Relaxed structures from a DFT study of C on N's site next to a vacancy of N in BN (F-43m)

They can include metastable forms and reference structures, such as a clean host or a free molecule. Learned potentials proposed many of the starting structures, and made any amorphous part.

A periodic cell (B128CN126), relaxed in HSE06:
255
Lattice="-7.1926 7.1926 7.1926 7.1926 -7.1926 7.1926 7.1926 7.1926 -7.1926" pbc="T T T"
B 7.193 7.19 -7.191
N 8.09 6.293 -6.292
B 7.19 5.392 -5.393
B 5.392 7.194 -5.393
N 8.091 4.508 -4.48
N 6.29 6.297 -4.493
N 4.494 8.094 -4.494
B 5.394 5.396 -3.597
B 8.986 5.398 -3.595
B 3.594 7.195 -3.595
B 7.19 7.193 -3.595
N 4.494 2.695 -2.696
N 2.696 4.495 -2.697
N 6.294 4.492 -2.698
N 4.494 6.293 -2.696
N 2.697 8.091 -2.698
B 3.595 1.798 -1.799
B 10.798 1.803 -1.79
B 1.799 3.597 -1.797
B 5.396 3.595 -1.801
B 8.997 3.6 -1.797
B 3.597 5.394 -1.799
B 7.192 5.394 -1.8
B 5.393 7.193 -1.797
B 3.595 8.994 -1.797
B 1.798 10.787 -1.79
N 0.899 0.899 -0.898
N 8.093 0.899 -0.901
N 11.688 0.9 -0.898
N 2.697 2.697 -0.898
N 6.297 2.694 -0.904
N 9.891 2.697 -0.899
N 0.9 4.499 -0.895
N 4.497 4.493 -0.9
N 8.092 4.492 -0.902
N 2.698 6.292 -0.897
N 6.294 6.292 -0.899
N 4.495 8.09 -0.896
N 2.708 9.885 -0.907
B 7.192 0.001 0.001
B 10.787 0.003 0.002
B 1.798 1.797 0
B 5.397 1.797 -0.002
B 8.991 1.799 0.002
B 0.002 3.598 0.003
B 3.598 3.594 -0.002
B 7.195 3.594 -0.001
B 1.805 5.394 -0.003
B 5.398 5.391 -0.001
B 0.002 7.205 -0.002
B 3.602 7.185 0.002
B 1.79 8.988 0.001
B 5.391 8.99 0.003
B 3.588 10.787 0.003
B 1.798 12.579 0.003
N 4.499 -0.896 0.899
N 8.09 -0.898 0.899
N 11.681 -0.893 0.899
N -0.9 0.9 0.9
N 2.698 0.899 0.898
N 6.295 0.9 0.898
N 9.888 0.902 0.9
N 0.9 2.698 0.9
N 4.497 2.696 0.897
N 8.092 2.697 0.899
N -0.896 4.501 0.903
N 2.698 4.496 0.9
N 6.296 4.492 0.898
N 0.9 6.311 0.917
N 4.5 6.288 0.9
N 2.7 8.075 0.915
C 0.906 9.871 0.918
N 4.491 9.886 0.903
B -0.104 9.082 1.707
B 7.19 -1.799 1.798
B 10.785 -1.794 1.798
B 1.797 -0.003 1.798
B 5.394 0 1.797
B 8.989 0.002 1.8
B 0 1.798 1.799
B 3.596 1.796 1.797
B 7.193 1.798 1.799
B 10.789 1.8 1.801
B -1.796 3.599 1.8
B 1.798 3.595 1.798
B 5.397 3.594 1.797
B 8.991 3.597 1.8
B 0.004 5.398 1.801
B 3.605 5.387 1.794
B 7.194 5.393 1.799
B 1.851 7.149 1.765
B 5.398 7.191 1.8
B 3.593 8.986 1.804
B 1.79 10.789 1.802
N 4.495 -2.7 2.7
N 8.09 -2.698 2.697
N 11.682 -2.694 2.699
N 2.697 -0.898 2.699
N 6.292 -0.9 2.697
N 9.887 -0.898 2.698
N 0.898 0.899 2.697
N 4.494 0.899 2.696
N 8.09 0.9 2.698
N -0.898 2.699 2.697
N 2.695 2.697 2.695
N 6.293 2.697 2.697
N 9.89 2.699 2.698
N -2.693 4.5 2.698
N 0.9 4.498 2.698
N 4.495 4.495 2.697
N 8.092 4.495 2.698
N -0.883 6.31 2.696
N 2.692 6.299 2.702
N 6.295 6.292 2.698
N 4.499 8.089 2.701
N -0.913 9.882 2.707
N 2.7 9.874 2.714
B 3.602 -3.598 3.604
B 7.192 -3.596 3.597
B 10.787 -3.596 3.596
B 5.393 -1.799 3.597
B 8.989 -1.798 3.595
B 3.594 -0.001 3.595
B 7.19 -0.001 3.596
B -1.799 1.8 3.597
B 1.796 1.797 3.595
B 5.392 1.797 3.595
B 8.989 1.799 3.6
B -3.596 3.598 3.599
B 0 3.596 3.596
B 3.594 3.595 3.594
B 7.193 3.595 3.599
B -1.799 5.395 3.601
B 1.798 5.392 3.596
B 5.397 5.394 3.597
B -0.015 7.166 3.623
B 3.603 7.193 3.596
B -1.805 8.991 3.595
B 1.851 9.025 3.641
B 0.002 10.792 3.585
N 4.5 -4.496 4.502
N 8.092 -4.494 4.497
N 2.698 -2.698 4.498
N 6.294 -2.697 4.498
N 0.898 -0.895 4.5
N 4.494 -0.9 4.496
N 8.091 -0.903 4.492
N -0.901 0.9 4.497
N 2.695 0.9 4.495
N 6.29 0.897 4.493
N -2.694 2.698 4.493
N 0.897 2.698 4.495
N 4.489 2.698 4.49
N 8.09 2.697 4.497
N -4.494 4.497 4.495
N -0.898 4.499 4.495
N 2.694 4.498 4.493
N 6.292 4.496 4.494
N -2.694 6.296 4.494
N 0.903 6.304 4.486
N 4.494 6.295 4.495
N -4.496 8.092 4.496
N -0.883 8.094 4.479
N 2.692 8.088 4.491
N 0.9 9.873 4.479
B 7.194 -5.395 5.397
B 5.398 -3.595 5.399
B 3.597 -1.797 5.396
B 7.192 -1.795 5.395
B 1.796 0.002 5.395
B 5.394 0.001 5.394
B 8.986 -0.001 5.392
B -0.003 1.799 5.396
B 3.592 1.799 5.391
B 7.19 1.797 5.398
B -1.801 3.596 5.396
B 1.796 3.597 5.393
B 5.39 3.595 5.391
B -3.598 5.393 5.397
B -0.004 5.393 5.397
B 3.596 5.395 5.395
B 7.196 5.394 5.396
B -5.394 7.191 5.396
B -1.799 7.189 5.394
B 1.798 7.194 5.397
B 5.397 7.193 5.396
B 0.004 8.988 5.391
N 6.296 -4.493 6.297
N 4.497 -2.696 6.296
N 2.696 -0.899 6.295
N 6.294 -0.897 6.298
N 0.898 0.9 6.295
N 4.49 0.898 6.291
N 8.091 0.885 6.281
N -0.901 2.698 6.295
N 2.694 2.699 6.292
N 6.276 2.698 6.28
N -2.696 4.496 6.294
N 0.897 4.498 6.292
N 4.49 4.498 6.291
N 8.09 4.503 6.286
N -4.494 6.295 6.293
N -0.898 6.295 6.291
N 2.694 6.296 6.292
N 6.292 6.296 6.293
N -2.693 8.092 6.29
B 5.397 -5.393 7.196
B 3.598 -3.594 7.195
B 1.799 -1.798 7.193
B 5.396 -1.795 7.194
B -0.001 0 7.193
B 3.594 0.001 7.193
B 1.796 1.8 7.192
B 5.383 1.807 7.178
B -0.003 3.596 7.193
B 3.592 3.6 7.189
B 7.188 3.594 7.196
B -1.801 5.393 7.193
B 1.796 5.396 7.193
B 5.39 5.399 7.195
B -3.596 7.19 7.192
N 4.497 -4.493 8.093
N 2.697 -2.697 8.093
N 0.899 -0.9 8.091
N 4.494 -0.9 8.094
N -0.899 0.898 8.093
N 2.695 0.9 8.091
N 6.28 0.89 8.1
N 0.897 2.698 8.091
N 4.489 2.701 8.089
N -4.485 4.504 8.097
N -0.901 4.495 8.092
N 2.694 4.498 8.091
N 6.276 4.509 8.092
B 3.595 -1.797 8.992
B 1.797 0 8.991
B 5.387 0.002 8.991
B -0.001 1.798 8.991
B 3.593 1.8 8.989
B -1.802 3.594 8.992
B 1.796 3.598 8.99
B 5.383 3.612 8.982
B -3.598 5.394 8.988
N 2.697 -0.899 9.89
N 0.899 0.9 9.89
N 4.491 0.899 9.89
N -0.899 2.697 9.891
N 2.695 2.698 9.89
B 1.798 -1.799 10.791
B 0.002 0 10.79
B 3.593 0.001 10.789
B -1.794 1.797 10.792
B 1.797 1.799 10.789
N 0.899 -0.896 11.686
N -0.897 0.9 11.69

A periodic cell (B128CN126, charge +2), relaxed in DD-r2SCAN (22.4% exact exchange):
255
Lattice="-7.1836 7.1836 7.1836 7.1836 -7.1836 7.1836 7.1836 7.1836 -7.1836" pbc="T T T"
B 7.146 5.428 -5.408
N 8.084 4.513 -4.489
N 6.278 6.298 -4.493
B 5.383 5.388 -3.598
N 4.484 2.693 -2.691
N 6.292 4.484 -2.702
N 9.881 4.479 -2.71
N 4.492 6.282 -2.698
N 2.696 8.082 -2.695
B 3.586 1.798 -1.795
B 7.144 1.766 -1.763
B 10.761 1.806 -1.781
B 1.798 3.595 -1.795
B 5.385 3.587 -1.802
B 8.988 3.58 -1.785
B 3.596 5.38 -1.804
B 7.189 5.382 -1.806
B 1.797 7.186 -1.798
B 5.397 7.173 -1.811
B 3.594 8.982 -1.809
N 4.484 0.896 -0.893
N 8.071 0.888 -0.89
N 11.661 0.909 -0.909
N 2.692 2.696 -0.898
N 6.286 2.689 -0.899
N 9.875 2.694 -0.898
N 0.901 4.495 -0.893
N 4.495 4.483 -0.903
N 8.091 4.48 -0.91
N 2.7 6.278 -0.901
N 6.295 6.276 -0.907
N 0.909 8.075 -0.902
N 4.499 8.07 -0.908
N 2.707 9.877 -0.912
B 3.584 0.007 0.001
B 7.169 -0.013 0.017
B 10.767 0.005 0.004
B 1.792 1.802 -0.003
B 5.38 1.791 0.007
B 8.973 1.792 0.014
B 0.006 3.6 0.008
B 3.593 3.588 -0.002
B 7.188 3.584 0
B 1.801 5.387 0.004
B 5.402 5.369 -0.012
B 3.618 7.14 -0.034
B 0.007 7.197 0.009
B 1.807 8.988 -0.014
B 3.568 10.773 -0.016
N 0.886 -0.879 0.888
N 4.483 -0.898 0.907
N 8.074 -0.904 0.904
N 11.663 -0.887 0.894
N 2.689 0.903 0.897
N 6.28 0.895 0.904
N 9.871 0.899 0.898
N 0.896 2.698 0.898
N 4.49 2.693 0.898
N 8.081 2.69 0.898
N -0.895 4.495 0.903
N 2.697 4.488 0.899
N 6.293 4.482 0.892
N 0.906 6.291 0.908
N 4.504 6.267 0.889
N -0.904 8.075 0.911
N 2.719 8.06 0.901
N 6.292 8.072 0.889
C 0.941 9.851 0.942
N 4.466 9.871 0.915
B 3.788 8.766 1.583
B 1.603 10.984 1.604
B 3.576 -1.769 1.796
B 7.182 -1.801 1.803
B 10.77 -1.792 1.796
B 1.788 0.017 1.79
B 5.382 0.005 1.801
B 8.975 -0.001 1.802
B 12.56 0.012 1.791
B -0.004 1.803 1.794
B 3.59 1.799 1.797
B 7.181 1.795 1.802
B 10.771 1.799 1.8
B -1.796 3.595 1.8
B 1.796 3.59 1.798
B 5.391 3.586 1.796
B 8.979 3.591 1.799
B 0.003 5.387 1.803
B 3.597 5.37 1.794
B 7.192 5.378 1.79
B 5.424 7.142 1.766
B -1.799 7.187 1.799
B 1.806 7.162 1.808
B -0.016 8.988 1.808
N 8.079 -2.695 2.696
N 11.669 -2.69 2.693
N 2.692 -0.887 2.694
N 6.284 -0.896 2.699
N 9.874 -0.897 2.694
N 0.895 0.903 2.691
N 4.489 0.901 2.697
N 8.08 0.899 2.697
N 11.669 0.902 2.692
N -0.899 2.696 2.693
N 2.693 2.695 2.695
N 6.286 2.694 2.695
N 9.875 2.695 2.694
N 0.897 4.488 2.699
N 4.491 4.486 2.693
N 8.081 4.49 2.692
N -0.903 6.278 2.701
N 2.696 6.275 2.697
N 6.286 6.284 2.688
N -2.697 8.082 2.698
N 0.9 8.06 2.721
N 4.473 8.094 2.687
N -0.914 9.877 2.708
B 7.195 -3.588 3.594
B 10.773 -3.591 3.59
B 1.795 -1.769 3.577
B 5.422 -1.756 3.62
B 8.981 -1.794 3.593
B -0.001 0.007 3.586
B 3.593 0.017 3.594
B 7.19 0.009 3.601
B 10.774 0.001 3.589
B -1.797 1.798 3.588
B 1.795 1.799 3.591
B 5.39 1.8 3.597
B 8.979 1.799 3.594
B -0.004 3.588 3.595
B 3.593 3.587 3.594
B 7.183 3.593 3.593
B 10.772 3.593 3.591
B -1.805 5.38 3.598
B 1.792 5.37 3.599
B 5.385 5.383 3.589
B -0.035 7.14 3.619
B 3.58 7.162 3.581
B -1.811 8.982 3.595
B -0.018 10.773 3.569
B 3.793 -3.38 3.795
B 1.582 8.766 3.79
N 8.08 -4.485 4.488
N 6.292 -2.685 4.497
N 9.877 -2.694 4.489
N 0.905 -0.898 4.485
N 4.497 -0.888 4.498
N 8.085 -0.897 4.491
N -0.895 0.896 4.486
N 2.696 0.901 4.491
N 6.29 0.903 4.495
N -2.692 2.692 4.486
N 0.896 2.693 4.492
N 4.49 2.696 4.492
N 8.082 2.698 4.492
N -0.905 4.483 4.497
N 2.691 4.486 4.493
N 6.282 4.496 4.486
N -2.7 6.282 4.494
N 0.887 6.267 4.506
N 4.48 6.294 4.481
N -0.909 8.07 4.501
N 2.685 8.094 4.475
N 0.913 9.871 4.468
N 4.47 9.886 4.472
B 7.184 -5.38 5.382
B 5.423 -3.561 5.425
B 3.619 -1.756 5.424
B 7.198 -1.782 5.4
B 1.8 0.005 5.384
B 5.4 0.019 5.402
B 0.005 1.791 5.381
B 3.595 1.8 5.392
B 7.191 1.802 5.397
B -1.804 3.587 5.386
B 1.794 3.586 5.393
B 5.388 3.595 5.39
B 8.977 3.598 5.382
B -3.6 5.388 5.385
B -0.014 5.369 5.403
B 3.587 5.383 5.387
B 7.177 5.4 5.376
B 1.764 7.142 5.426
B -1.813 7.173 5.399
B 5.379 7.191 5.381
N 8.074 -6.276 6.278
N 6.283 -4.482 6.285
N 4.496 -2.685 6.293
N 2.698 -0.896 6.285
N 6.292 -0.891 6.294
N 0.902 0.895 6.282
N 4.494 0.903 6.291
N -0.901 2.689 6.287
N 2.694 2.694 6.288
N 6.288 2.701 6.29
N -2.703 4.484 6.294
N 0.89 4.482 6.295
N 4.485 4.496 6.283
N 8.077 4.515 6.27
N -4.494 6.298 6.28
N -0.909 6.276 6.297
N 2.687 6.284 6.288
N 6.275 6.299 6.276
B -1.765 1.766 7.145
B -5.41 5.428 7.147
B 7.17 -7.167 7.172
B 5.381 -5.38 7.185
B 3.593 -3.588 7.197
B 1.801 -1.801 7.184
B 5.399 -1.782 7.2
B 0.015 -0.013 7.17
B 3.599 0.009 7.191
B 1.8 1.795 7.183
B 5.396 1.802 7.192
B -0.002 3.584 7.19
B 3.591 3.593 7.185
B 7.179 3.62 7.181
B -1.808 5.382 7.191
B 1.788 5.378 7.194
B 5.374 5.4 7.179
N 6.277 -6.276 8.075
N 4.487 -4.485 8.081
N 2.694 -2.695 8.081
N 0.903 -0.904 8.075
N 4.489 -0.897 8.087
N 2.695 0.899 8.081
N 0.896 2.69 8.082
N 4.49 2.698 8.083
N -4.49 4.513 8.086
N -0.912 4.48 8.092
N 2.69 4.49 8.083
N 6.269 4.515 8.079
B 3.592 -1.794 8.983
B 1.801 -0.001 8.977
B 0.012 1.792 8.975
B 3.593 1.799 8.98
B -1.786 3.58 8.989
B 1.798 3.591 8.981
B 5.381 3.598 8.979
N 4.487 -2.694 9.879
N 2.693 -0.897 9.876
N 0.897 0.9 9.873
N -0.899 2.694 9.877
N 2.693 2.695 9.877
N -2.712 4.479 9.883
B 1.794 -1.792 10.772
B 0.002 0.005 10.768
B 3.588 0.001 10.775
B -1.782 1.806 10.762
B 1.798 1.799 10.773
N 2.691 -2.69 11.671
N 0.892 -0.887 11.664
N -0.91 0.909 11.662
N 2.69 0.902 11.671
B 1.789 0.012 12.561

A periodic cell (B128CN126, charge +1, net moment 1 μB), relaxed in DD-r2SCAN (22.4% exact exchange):
255
Lattice="-7.1836 7.1836 7.1836 7.1836 -7.1836 7.1836 7.1836 7.1836 -7.1836" pbc="T T T"
B 7.182 7.182 -7.182
N 8.078 6.284 -6.284
B 7.178 5.39 -5.387
N 8.08 4.504 -4.475
N 6.281 6.289 -4.489
B 5.386 5.39 -3.595
B 5.386 8.979 -3.591
B 3.586 10.772 -3.586
N 6.288 4.484 -2.698
N 4.49 6.284 -2.696
N 4.49 9.876 -2.694
N 2.691 11.671 -2.692
B 7.19 1.79 -1.791
B 10.8 1.813 -1.772
B 1.798 3.589 -1.799
B 5.39 3.588 -1.802
B 8.996 3.614 -1.778
B 3.597 5.382 -1.804
B 7.185 5.389 -1.8
B 5.39 7.181 -1.799
B 3.589 8.98 -1.797
B 1.792 10.771 -1.788
N 0.897 0.897 -0.896
N 8.081 0.899 -0.899
N 11.674 0.902 -0.896
N 2.695 2.691 -0.899
N 6.291 2.688 -0.906
N 9.882 2.698 -0.894
N 0.9 4.492 -0.896
N 4.494 4.483 -0.903
N 8.084 4.488 -0.899
N 2.699 6.279 -0.902
N 6.288 6.281 -0.901
N 4.493 8.077 -0.899
N 2.702 9.869 -0.904
B 7.18 -0.001 0.007
B 10.771 0.005 0.003
B 1.796 1.792 0
B 5.39 1.792 -0.001
B 8.981 1.799 0.008
B 0.004 3.592 0.004
B 3.598 3.583 -0.007
B 7.187 3.588 0
B 1.813 5.37 -0.021
B 5.398 5.378 -0.007
B 3.617 7.166 -0.017
B 1.786 8.973 -0.008
B 5.386 8.976 0.003
B 3.58 10.771 0.005
B 1.792 12.563 0.005
N 4.49 -0.897 0.9
N 8.077 -0.897 0.898
N 11.664 -0.89 0.896
N -0.899 0.899 0.899
N 2.693 0.896 0.898
N 6.286 0.897 0.897
N 9.875 0.902 0.898
N 0.899 2.694 0.899
N 4.492 2.69 0.894
N 8.083 2.693 0.898
N -0.892 4.498 0.905
N 2.698 4.486 0.894
N 6.29 4.484 0.894
N 0.901 6.302 0.911
N 4.501 6.274 0.894
N 2.707 8.06 0.905
N 6.286 8.079 0.899
C 0.914 9.848 0.928
N 4.484 9.871 0.905
B -0.165 9.128 1.648
B 1.935 7.057 1.664
B 3.589 -1.795 1.796
B 7.18 -1.797 1.798
B 10.766 -1.788 1.793
B 1.793 -0.003 1.796
B 5.386 -0.001 1.797
B 8.976 0.002 1.799
B 12.567 0.003 1.797
B 0 1.794 1.797
B 3.591 1.792 1.794
B 7.183 1.795 1.798
B 10.775 1.798 1.8
B -1.794 3.593 1.8
B 1.797 3.584 1.793
B 5.393 3.585 1.792
B 8.979 3.592 1.8
B 0.006 5.383 1.802
B 3.617 5.364 1.779
B 7.187 5.384 1.796
B 5.398 7.179 1.796
B 3.601 8.971 1.804
B 1.786 10.783 1.803
N 4.493 -2.693 2.699
N 8.079 -2.694 2.693
N 11.664 -2.689 2.693
N 2.693 -0.896 2.697
N 6.284 -0.898 2.694
N 9.873 -0.896 2.693
N 0.896 0.898 2.694
N 4.488 0.898 2.692
N 8.079 0.899 2.694
N 11.671 0.9 2.694
N -0.898 2.695 2.695
N 2.691 2.694 2.69
N 6.284 2.693 2.693
N 9.876 2.695 2.696
N -2.694 4.491 2.697
N 0.897 4.491 2.694
N 4.49 4.488 2.691
N 8.081 4.489 2.695
N -0.89 6.298 2.696
N 2.687 6.293 2.692
N 6.287 6.284 2.693
N 4.496 8.078 2.697
N -0.918 9.872 2.699
N 2.707 9.871 2.716
B 3.617 -3.574 3.609
B 7.184 -3.591 3.594
B 1.792 -1.787 3.595
B 5.39 -1.792 3.595
B 8.977 -1.797 3.589
B -0.003 0.001 3.592
B 3.589 0.001 3.591
B 7.181 0 3.591
B 10.773 0.001 3.591
B 1.792 1.794 3.59
B 5.384 1.795 3.59
B 8.976 1.796 3.595
B -0.003 3.585 3.593
B 3.588 3.589 3.587
B 7.182 3.591 3.594
B -1.817 5.37 3.607
B 1.79 5.379 3.585
B 5.391 5.387 3.591
B 8.977 5.386 3.595
B 3.606 7.189 3.587
B -1.815 8.98 3.585
B 0.002 10.786 3.575
B -0.117 7.068 3.708
B 1.934 9.112 3.719
N 4.501 -4.485 4.501
N 8.081 -4.489 4.491
N 2.699 -2.689 4.497
N 6.288 -2.691 4.494
N 9.877 -2.696 4.488
N 0.897 -0.894 4.494
N 4.49 -0.896 4.492
N 8.081 -0.902 4.486
N -0.899 0.898 4.49
N 2.689 0.899 4.488
N 6.281 0.898 4.487
N 9.876 0.896 4.489
N 0.894 2.695 4.489
N 4.48 2.696 4.483
N 8.078 2.693 4.491
N -0.903 4.488 4.493
N 2.686 4.496 4.483
N 6.281 4.492 4.487
N -2.698 6.283 4.493
N 0.894 6.296 4.48
N 4.484 6.29 4.485
N -0.89 8.08 4.478
N 2.687 8.084 4.483
N -2.695 9.872 4.488
N 0.901 9.864 4.474
B 7.187 -5.388 5.391
B 5.398 -3.585 5.398
B 3.597 -1.788 5.394
B 7.185 -1.792 5.387
B 1.793 0.003 5.389
B 5.386 0.004 5.386
B 8.975 -0.002 5.38
B -0.004 1.794 5.389
B 3.583 1.799 5.381
B 7.178 1.796 5.386
B -1.805 3.584 5.395
B 1.79 3.591 5.385
B 5.379 3.594 5.38
B -3.602 5.38 5.395
B -0.017 5.369 5.407
B 3.587 5.391 5.384
B 7.183 5.387 5.389
B -5.391 7.181 5.39
B -1.817 7.169 5.406
B 1.79 7.191 5.397
B 5.391 7.185 5.388
B -3.596 8.977 5.386
N 6.29 -4.486 6.292
N 4.494 -2.689 6.293
N 2.693 -0.896 6.289
N 6.288 -0.893 6.292
N 0.895 0.899 6.286
N 4.48 0.899 6.281
N 8.08 0.883 6.272
N -0.902 2.692 6.289
N 2.686 2.698 6.281
N 6.264 2.696 6.271
N -2.697 4.486 6.29
N 0.892 4.491 6.285
N 4.48 4.496 6.28
N 8.077 4.493 6.283
N -4.493 6.284 6.288
N -0.903 6.283 6.288
N 2.686 6.293 6.28
N 6.281 6.289 6.284
N -2.694 8.079 6.284
B 5.393 -5.384 7.191
B 3.598 -3.584 7.193
B 1.798 -1.792 7.187
B 5.39 -1.79 7.188
B 0.001 -0.001 7.183
B 3.586 0.003 7.184
B 7.185 0.017 7.173
B 1.791 1.798 7.182
B 5.36 1.811 7.157
B -0.007 3.588 7.188
B 3.58 3.6 7.176
B 7.167 3.593 7.183
B -1.805 5.381 7.192
B 1.79 5.391 7.185
B 5.379 5.396 7.182
B -3.597 7.178 7.187
N 4.492 -4.485 8.086
N 2.695 -2.692 8.085
N 0.898 -0.899 8.082
N 4.488 -0.896 8.087
N 2.69 0.9 8.081
N 6.266 0.893 8.088
N 0.894 2.694 8.081
N 4.476 2.701 8.075
N -4.482 4.497 8.09
N -0.902 4.487 8.084
N 2.686 4.495 8.078
N 6.264 4.505 8.08
B 3.588 -1.794 8.983
B 1.793 0 8.98
B 5.369 0.008 8.98
B 0 1.795 8.981
B 3.58 1.8 8.976
B -1.798 3.589 8.983
B 1.791 3.594 8.978
B 5.36 3.619 8.965
N 2.691 -0.898 9.879
N 0.897 0.898 9.878
N 4.481 0.898 9.878
N -0.898 2.693 9.881
N 2.69 2.695 9.876
B 0.002 -0.001 10.777
B 3.581 -0.001 10.777
B -1.786 1.796 10.781
B 1.793 1.796 10.775
B 3.586 3.592 10.773
N 0.896 -0.898 11.673
N -0.896 0.899 11.676
N 2.691 0.897 11.674
